Relaxed structures: P212121 Ag2SiO3(001) on Ibam Ba2ZnAs2(010)

3 cells of Ag2SiO3(001) on 2 of Ba2ZnAs2(010), with [010] along [100]; the film is strained by −1.7% and −4.2% in the plane and +4.7% along its normal. The learned potential PET-MAD placed the film on the substrate, for up to three pairs of terminations. DFT then relaxed up to 6 Å on each side of the interface, with the rest of the substrate held and the rest of the film rigid, and the same atoms of each slab alone.

The interface (60 Ag, 32 As, 32 Ba, 90 O, 30 Si and 16 Zn atoms), relaxed in r2SCAN+rVV10:
260
Lattice="0 6.8807 0 -13.0859 0 0 0 0 64.8" pbc="T T F"
Ba -9.814 1.462 6.614
Ba -3.271 1.462 6.614
Ba -6.545 5.43 6.612
Ba -0.002 5.43 6.612
As -6.543 2.061 7.063
As 0 2.061 7.063
As -9.819 4.833 7.063
As -3.276 4.833 7.063
Zn -11.447 3.448 8.509
Zn -8.178 3.45 8.51
Zn -4.904 3.448 8.509
Zn -1.635 3.45 8.51
As -9.814 2.05 9.894
As -3.271 2.05 9.894
As -6.543 4.838 9.896
As 0 4.838 9.896
Ba -6.543 1.338 10.351
Ba 0 1.338 10.351
Ba -9.816 5.554 10.353
Ba -3.273 5.554 10.353
Ba -9.814 2.097 13.298
Ba -3.271 2.097 13.298
Ba -6.543 4.784 13.298
Ba 0 4.784 13.298
As -6.543 1.385 13.721
As 0 1.385 13.721
As -9.814 5.495 13.721
As -3.271 5.495 13.721
Zn -11.45 0 15.166
Zn -8.179 0 15.166
Zn -4.907 0 15.166
Zn -1.636 0 15.166
As -9.814 1.385 16.612
As -3.271 1.385 16.612
As -6.543 5.495 16.612
As 0 5.495 16.612
Ba -6.543 2.097 17.035
Ba 0 2.097 17.035
Ba -9.814 4.784 17.035
Ba -3.271 4.784 17.035
Ba -9.814 1.343 20.016
Ba -3.271 1.343 20.016
Ba -6.543 5.537 20.016
Ba 0 5.537 20.016
As -6.543 2.055 20.439
As 0 2.055 20.439
As -9.814 4.826 20.439
As -3.271 4.826 20.439
Zn -11.45 3.44 21.885
Zn -8.179 3.44 21.885
Zn -4.907 3.44 21.885
Zn -1.636 3.44 21.885
As -9.814 2.055 23.33
As -3.271 2.055 23.33
As -6.543 4.826 23.33
As 0 4.826 23.33
Ba -6.543 1.343 23.753
Ba 0 1.343 23.753
Ba -9.814 5.537 23.753
Ba -3.271 5.537 23.753
Ba -3.294 2.132 26.663
Ba -13.055 4.769 26.684
Ba -9.801 2.051 26.764
Ba -6.538 4.789 26.75
As -13.026 1.326 27.037
As -3.325 5.461 27.095
As -6.595 1.429 27.204
As -9.749 5.401 27.246
Zn -1.697 6.848 28.401
Zn -4.927 0.12 28.572
Zn -11.356 6.704 28.638
Zn -8.154 6.843 28.657
As -3.219 1.416 29.82
As -0.114 5.56 29.884
As -6.291 5.578 30.042
As -9.923 1.288 30.099
Ba -0.125 2.004 30.259
Ba -3.13 4.776 30.582
Ba -6.339 2.467 30.988
Ba -10.47 4.382 31.19
Ag -8.189 6.67 31.336
Ag -3.003 0.919 32.25
O -12.75 3.229 32.316
O -8.361 3.745 32.293
Ag -0.254 6.186 32.342
O -4.402 3.54 32.422
Ag -5.531 6.337 32.396
Ag -10.552 0.75 32.533
Si -7.74 3.589 33.743
O -6.835 2.238 33.785
Si -12.271 3.1 33.824
Si -3.618 3.413 33.81
O -2.425 4.556 33.788
O -11.079 4.237 33.918
O -6.768 4.861 34.035
Ag -7.982 0.519 34.051
O -11.716 1.64 34.232
O -3.05 1.948 34.167
O -9.609 6.224 34.51
O -0.535 6.243 34.506
O -4.879 6.495 34.609
O -0.29 3.579 34.943
Si -1.297 4.895 34.933
O -8.816 3.654 35.002
Si -10.034 4.784 35.042
O -4.567 3.857 35.1
Si -5.577 5.15 35.117
Ag -1.471 1.43 35.575
Ag -5.706 1.62 35.6
Ag -10.245 1.492 35.761
O -1.907 4.962 36.446
O -10.654 4.829 36.538
Ag -12.218 6.534 36.519
O -6.278 5.138 36.585
Ag -3.35 6.615 36.737
Ag -7.668 6.747 36.872
Ag -3.1 3.176 37.232
Ag -11.95 3.167 37.278
Ag -7.45 3.252 37.257
O -0.243 1.437 37.475
O -8.934 1.502 37.483
O -4.576 1.458 37.491
Ag -9.406 5.051 38.361
Ag -5.044 5.051 38.361
Ag -0.682 5.051 38.361
Si -9.635 1.564 38.95
Si -5.273 1.564 38.95
Si -0.911 1.564 38.95
O -10.702 0.323 39.107
O -6.34 0.323 39.107
O -1.978 0.323 39.107
O -10.275 3.003 39.212
O -5.913 3.003 39.212
O -1.551 3.003 39.212
O -12.46 5.46 40.013
O -8.098 5.46 40.013
O -3.736 5.46 40.013
O -12.882 1.262 40.124
O -8.52 1.262 40.124
O -4.158 1.262 40.124
Si -11.818 0.018 40.278
Si -7.456 0.018 40.278
Si -3.094 0.018 40.278
Ag -11.59 3.415 40.865
Ag -7.228 3.415 40.865
Ag -2.866 3.415 40.865
O -11.174 0.119 41.768
O -6.812 0.119 41.768
O -2.45 0.119 41.768
Ag -9.754 5.281 41.966
Ag -5.392 5.281 41.966
Ag -1.03 5.281 41.966
Ag -9.907 1.841 42.478
Ag -5.545 1.841 42.478
Ag -1.183 1.841 42.478
O -12.851 3.566 42.673
O -8.489 3.566 42.673
O -4.127 3.566 42.673
Ag -12.43 6.852 43.578
Ag -8.068 6.852 43.578
Ag -3.707 6.852 43.578
Si -12.202 3.458 44.16
Si -7.84 3.458 44.16
Si -3.478 3.458 44.16
O -11.136 4.699 44.319
O -6.774 4.699 44.319
O -2.412 4.699 44.319
O -11.563 2.018 44.422
O -7.201 2.018 44.422
O -2.839 2.018 44.422
O -9.38 6.442 45.232
O -5.018 6.442 45.232
O -0.656 6.442 45.232
O -8.955 3.762 45.334
O -4.593 3.762 45.334
O -0.231 3.762 45.334
Si -10.022 5.003 45.492
Si -5.66 5.003 45.492
Si -1.298 5.003 45.492
Ag -10.249 1.609 46.075
Ag -5.887 1.609 46.075
Ag -1.525 1.609 46.075
O -10.667 4.898 46.981
O -6.305 4.898 46.981
O -1.943 4.898 46.981
Ag -12.081 6.622 47.172
Ag -7.719 6.622 47.172
Ag -3.357 6.622 47.172
Ag -11.935 3.179 47.691
Ag -7.573 3.179 47.691
Ag -3.211 3.179 47.691
O -8.988 1.455 47.885
O -4.626 1.455 47.885
O -0.264 1.455 47.885
Ag -9.406 5.051 48.785
Ag -5.044 5.051 48.785
Ag -0.682 5.051 48.785
Si -9.635 1.564 49.374
Si -5.273 1.564 49.374
Si -0.911 1.564 49.374
O -10.702 0.323 49.531
O -6.34 0.323 49.531
O -1.978 0.323 49.531
O -10.275 3.003 49.635
O -5.913 3.003 49.635
O -1.551 3.003 49.635
O -12.46 5.46 50.437
O -8.098 5.46 50.437
O -3.736 5.46 50.437
O -12.882 1.262 50.547
O -8.52 1.262 50.547
O -4.158 1.262 50.547
Si -11.818 0.018 50.702
Si -7.456 0.018 50.702
Si -3.094 0.018 50.702
Ag -11.59 3.415 51.288
Ag -7.228 3.415 51.288
Ag -2.866 3.415 51.288
O -11.139 0.127 52.166
O -6.777 0.127 52.166
O -2.415 0.127 52.166
Ag -9.788 5.326 52.503
Ag -5.426 5.326 52.503
Ag -1.064 5.326 52.503
Ag -9.704 1.872 52.797
Ag -5.342 1.872 52.797
Ag -0.98 1.872 52.797
O -12.739 3.807 53.157
O -8.377 3.807 53.157
O -4.015 3.807 53.157
Ag -12.3 6.7 54.089
Ag -7.939 6.7 54.089
Ag -3.576 6.7 54.089
O -11.396 2.035 54.508
O -7.035 2.035 54.508
O -2.673 2.035 54.508
Si -12.098 3.455 54.614
Si -7.736 3.455 54.614
Si -3.374 3.455 54.614
O -11.05 4.637 55.076
O -6.688 4.637 55.076
O -2.326 4.637 55.076
Ag -10.073 0.887 55.616
Ag -5.711 0.887 55.616
Ag -1.349 0.887 55.616
O -8.887 3.41 55.775
O -4.526 3.41 55.775
O -0.164 3.41 55.775
O -8.987 6.053 56.008
O -4.625 6.053 56.008
O -0.263 6.053 56.008
Si -9.843 4.695 56.202
Si -5.481 4.695 56.202
Si -1.119 4.695 56.202
O -10.25 4.496 57.749
O -5.888 4.496 57.749
O -1.526 4.496 57.749
Ag -12.359 4.6 58.176
Ag -7.997 4.6 58.176
Ag -3.635 4.6 58.176

The strained slab of P212121 Ag2SiO3(001) alone (60 Ag, 90 O and 30 Si atoms), relaxed in r2SCAN+rVV10:
180
Lattice="0 6.8807 0 -13.0859 0 0 0 0 40.32" pbc="T T F"
Ag -10.18 3.895 6.797
Ag -5.818 3.897 6.797
Ag -1.456 3.895 6.797
O -12.435 3.978 7.25
O -8.073 3.98 7.25
O -3.711 3.979 7.25
Si -12.019 3.756 8.79
Si -7.657 3.758 8.79
Si -3.296 3.757 8.79
O -11.161 2.397 8.972
O -6.799 2.397 8.97
O -2.437 2.397 8.971
O -11.061 5.039 9.221
O -6.698 5.04 9.221
O -2.337 5.039 9.222
Ag -12.239 0.678 9.375
Ag -7.878 0.68 9.375
Ag -3.515 0.678 9.375
O -8.861 3.813 9.918
O -4.499 3.812 9.918
O -0.137 3.812 9.918
Si -9.906 4.996 10.377
Si -5.544 4.996 10.378
Si -1.182 4.995 10.378
O -9.204 6.42 10.481
O -4.841 6.419 10.482
O -0.48 6.419 10.482
Ag -10.125 1.745 10.898
Ag -5.762 1.744 10.897
Ag -1.401 1.744 10.898
O -10.552 4.647 11.833
O -6.19 4.646 11.833
O -1.828 4.646 11.833
Ag -11.869 6.584 12.201
Ag -7.507 6.584 12.201
Ag -3.145 6.584 12.201
Ag -11.96 3.132 12.498
Ag -7.598 3.131 12.498
Ag -3.236 3.132 12.498
O -8.948 1.448 12.82
O -4.586 1.448 12.82
O -0.224 1.448 12.82
Ag -9.406 5.048 13.696
Ag -5.044 5.048 13.696
Ag -0.682 5.048 13.696
Si -9.635 1.561 14.285
Si -5.273 1.561 14.285
Si -0.911 1.561 14.285
O -10.702 0.32 14.442
O -6.34 0.32 14.442
O -1.978 0.32 14.442
O -10.275 3 14.546
O -5.913 3 14.546
O -1.551 3 14.546
O -12.46 5.457 15.348
O -8.098 5.457 15.348
O -3.736 5.457 15.348
O -12.882 1.258 15.459
O -8.52 1.258 15.459
O -4.158 1.258 15.459
Si -11.818 0.014 15.613
Si -7.456 0.014 15.613
Si -3.094 0.014 15.613
Ag -11.59 3.412 16.2
Ag -7.228 3.412 16.2
Ag -2.866 3.412 16.2
O -11.174 0.115 17.103
O -6.812 0.115 17.103
O -2.45 0.115 17.103
Ag -9.754 5.278 17.3
Ag -5.392 5.278 17.3
Ag -1.03 5.278 17.3
Ag -9.907 1.837 17.813
Ag -5.545 1.837 17.813
Ag -1.183 1.837 17.813
O -12.851 3.563 18.007
O -8.489 3.563 18.007
O -4.127 3.563 18.007
Ag -12.43 6.848 18.913
Ag -8.068 6.848 18.913
Ag -3.707 6.848 18.913
Si -12.202 3.455 19.494
Si -7.84 3.455 19.494
Si -3.478 3.455 19.494
O -11.136 4.696 19.653
O -6.774 4.696 19.653
O -2.412 4.696 19.653
O -11.563 2.015 19.756
O -7.201 2.015 19.756
O -2.839 2.015 19.756
O -9.38 6.439 20.566
O -5.018 6.439 20.566
O -0.656 6.439 20.566
O -8.955 3.759 20.669
O -4.593 3.759 20.669
O -0.231 3.759 20.669
Si -10.022 5 20.827
Si -5.66 5 20.827
Si -1.298 5 20.827
Ag -10.249 1.606 21.409
Ag -5.887 1.606 21.409
Ag -1.525 1.606 21.409
O -10.667 4.895 22.316
O -6.305 4.895 22.316
O -1.943 4.895 22.316
Ag -12.081 6.618 22.507
Ag -7.719 6.618 22.507
Ag -3.357 6.618 22.507
Ag -11.935 3.176 23.025
Ag -7.573 3.176 23.025
Ag -3.211 3.176 23.025
O -8.988 1.452 23.22
O -4.626 1.452 23.22
O -0.264 1.452 23.22
Ag -9.406 5.048 24.119
Ag -5.044 5.048 24.119
Ag -0.682 5.048 24.119
Si -9.635 1.561 24.708
Si -5.273 1.561 24.708
Si -0.911 1.561 24.708
O -10.702 0.32 24.865
O -6.34 0.32 24.865
O -1.978 0.32 24.865
O -10.275 3 24.97
O -5.913 3 24.97
O -1.551 3 24.97
O -12.46 5.457 25.771
O -8.098 5.457 25.771
O -3.736 5.457 25.771
O -12.882 1.258 25.882
O -8.52 1.258 25.882
O -4.158 1.258 25.882
Si -11.818 0.014 26.036
Si -7.456 0.014 26.036
Si -3.094 0.014 26.036
Ag -11.59 3.412 26.623
Ag -7.228 3.412 26.623
Ag -2.866 3.412 26.623
O -11.139 0.124 27.5
O -6.777 0.124 27.5
O -2.415 0.124 27.5
Ag -9.788 5.323 27.838
Ag -5.426 5.323 27.838
Ag -1.064 5.323 27.838
Ag -9.704 1.869 28.132
Ag -5.342 1.869 28.132
Ag -0.98 1.869 28.132
O -12.739 3.804 28.491
O -8.377 3.804 28.491
O -4.015 3.804 28.491
Ag -12.3 6.697 29.424
Ag -7.939 6.697 29.424
Ag -3.576 6.697 29.424
O -11.396 2.032 29.842
O -7.035 2.032 29.842
O -2.673 2.032 29.842
Si -12.098 3.452 29.948
Si -7.736 3.452 29.948
Si -3.374 3.452 29.948
O -11.05 4.633 30.41
O -6.688 4.633 30.41
O -2.326 4.633 30.41
Ag -10.073 0.883 30.95
Ag -5.711 0.883 30.95
Ag -1.349 0.883 30.95
O -8.887 3.407 31.109
O -4.526 3.407 31.109
O -0.164 3.407 31.109
O -8.987 6.05 31.343
O -4.625 6.05 31.343
O -0.263 6.05 31.343
Si -9.843 4.692 31.537
Si -5.481 4.692 31.537
Si -1.119 4.692 31.537
O -10.25 4.493 33.084
O -5.888 4.493 33.084
O -1.526 4.493 33.084
Ag -12.359 4.596 33.511
Ag -7.997 4.596 33.511
Ag -3.635 4.596 33.511
